Relaxed structures: Pnma Ru4Si3(001) on Fm-3m NbN(100)

4 cells of Ru4Si3(001) on 8 of NbN(100), with [110] along [011]; the film is strained by −1.7% and −4.8% in the plane and +3.8% along its normal. The learned potential PET-MAD placed the film on the substrate, for up to three pairs of terminations. DFT then relaxed up to 6 Å on each side of the interface, with the rest of the substrate held and the rest of the film rigid, and the same atoms of each slab alone.

The strained slab of Pnma Ru4Si3(001) alone (64 Ru and 48 Si atoms), relaxed in r2SCAN+rVV10:
112
Lattice="-6.2286 0 0 -3.1143 -12.4572 0 0 0 30.24" pbc="T T F"
Ru -5.372 -11.046 6.995
Si -3.388 -9.479 6.976
Ru -7.708 -7.932 6.996
Si -5.724 -6.364 6.976
Ru -3.815 -4.818 6.995
Si -1.831 -3.25 6.976
Ru -6.151 -1.703 6.995
Si -4.167 -0.136 6.976
Si -7.239 -10.052 7.984
Si -3.346 -6.938 7.985
Si -5.682 -3.824 7.983
Si -1.789 -0.709 7.984
Ru -2.954 -11.601 8.181
Ru -5.289 -8.486 8.181
Ru -1.396 -5.372 8.181
Ru -3.732 -2.258 8.181
Ru -6.664 -12.095 9.286
Ru -2.772 -8.981 9.286
Ru -5.107 -5.866 9.286
Ru -1.214 -2.752 9.286
Si -4.782 -10.573 9.374
Si -7.118 -7.459 9.374
Si -3.225 -4.345 9.374
Si -5.561 -1.23 9.374
Si -8.487 -11.07 10.523
Si -4.594 -7.955 10.523
Si -6.93 -4.841 10.523
Si -3.037 -1.727 10.523
Ru -6.578 -9.525 10.653
Ru -2.685 -6.411 10.653
Ru -5.021 -3.296 10.653
Ru -1.128 -0.182 10.653
Ru -4.016 -9.976 11.643
Ru -6.351 -6.861 11.643
Ru -2.459 -3.747 11.643
Ru -4.794 -0.633 11.643
Si -5.852 -11.457 12.116
Si -8.188 -8.343 12.116
Si -4.295 -5.229 12.116
Si -6.631 -2.115 12.116
Ru -7.886 -10.584 12.915
Ru -3.993 -7.47 12.915
Ru -6.329 -4.355 12.915
Ru -2.436 -1.241 12.915
Ru -3.603 -12.142 13.373
Ru -5.939 -9.027 13.373
Ru -2.046 -5.913 13.373
Ru -4.382 -2.799 13.373
Si -3.884 -9.881 14.176
Si -6.219 -6.767 14.176
Si -2.326 -3.653 14.176
Si -4.662 -0.538 14.176
Ru -5.944 -11.519 14.674
Ru -8.28 -8.405 14.674
Ru -4.387 -5.29 14.674
Ru -6.723 -2.176 14.674
Ru -8.529 -11.084 15.669
Ru -4.636 -7.97 15.669
Ru -6.972 -4.855 15.669
Ru -3.079 -1.741 15.669
Si -6.535 -9.514 15.773
Si -2.642 -6.4 15.773
Si -4.978 -3.286 15.773
Si -1.085 -0.171 15.773
Si -6.703 -12.105 16.932
Si -2.81 -8.99 16.932
Si -5.146 -5.876 16.932
Si -1.253 -2.762 16.932
Ru -4.685 -10.518 17.081
Ru -7.021 -7.404 17.081
Ru -3.128 -4.289 17.081
Ru -5.464 -1.175 17.081
Ru -7.237 -10.054 18.09
Ru -3.344 -6.94 18.09
Ru -5.68 -3.826 18.09
Ru -1.787 -0.711 18.09
Si -9.114 -11.583 18.242
Si -5.221 -8.469 18.242
Si -7.557 -5.355 18.242
Si -3.664 -2.241 18.242
Si -5.381 -11.057 19.372
Si -7.717 -7.943 19.372
Si -3.824 -4.829 19.372
Si -6.16 -1.714 19.372
Ru -3.394 -9.489 19.491
Ru -5.73 -6.375 19.491
Ru -1.837 -3.261 19.491
Ru -4.173 -0.146 19.491
Ru -3.625 -12.158 20.48
Ru -5.96 -9.044 20.48
Ru -2.068 -5.93 20.48
Ru -4.403 -2.815 20.48
Si -7.971 -10.643 20.852
Si -4.078 -7.528 20.852
Si -6.414 -4.414 20.852
Si -2.521 -1.3 20.852
Ru -5.94 -11.507 21.74
Ru -8.276 -8.393 21.74
Ru -4.383 -5.279 21.74
Ru -6.719 -2.164 21.74
Ru -3.992 -9.972 22.233
Ru -6.328 -6.857 22.233
Ru -2.435 -3.743 22.233
Ru -4.771 -0.629 22.233
Si -3.888 -12.37 22.986
Si -6.224 -9.256 22.986
Si -2.331 -6.141 22.986
Si -4.667 -3.027 22.986
Ru -8.081 -10.736 23.226
Ru -4.188 -7.622 23.226
Ru -6.524 -4.508 23.226
Ru -2.631 -1.393 23.226
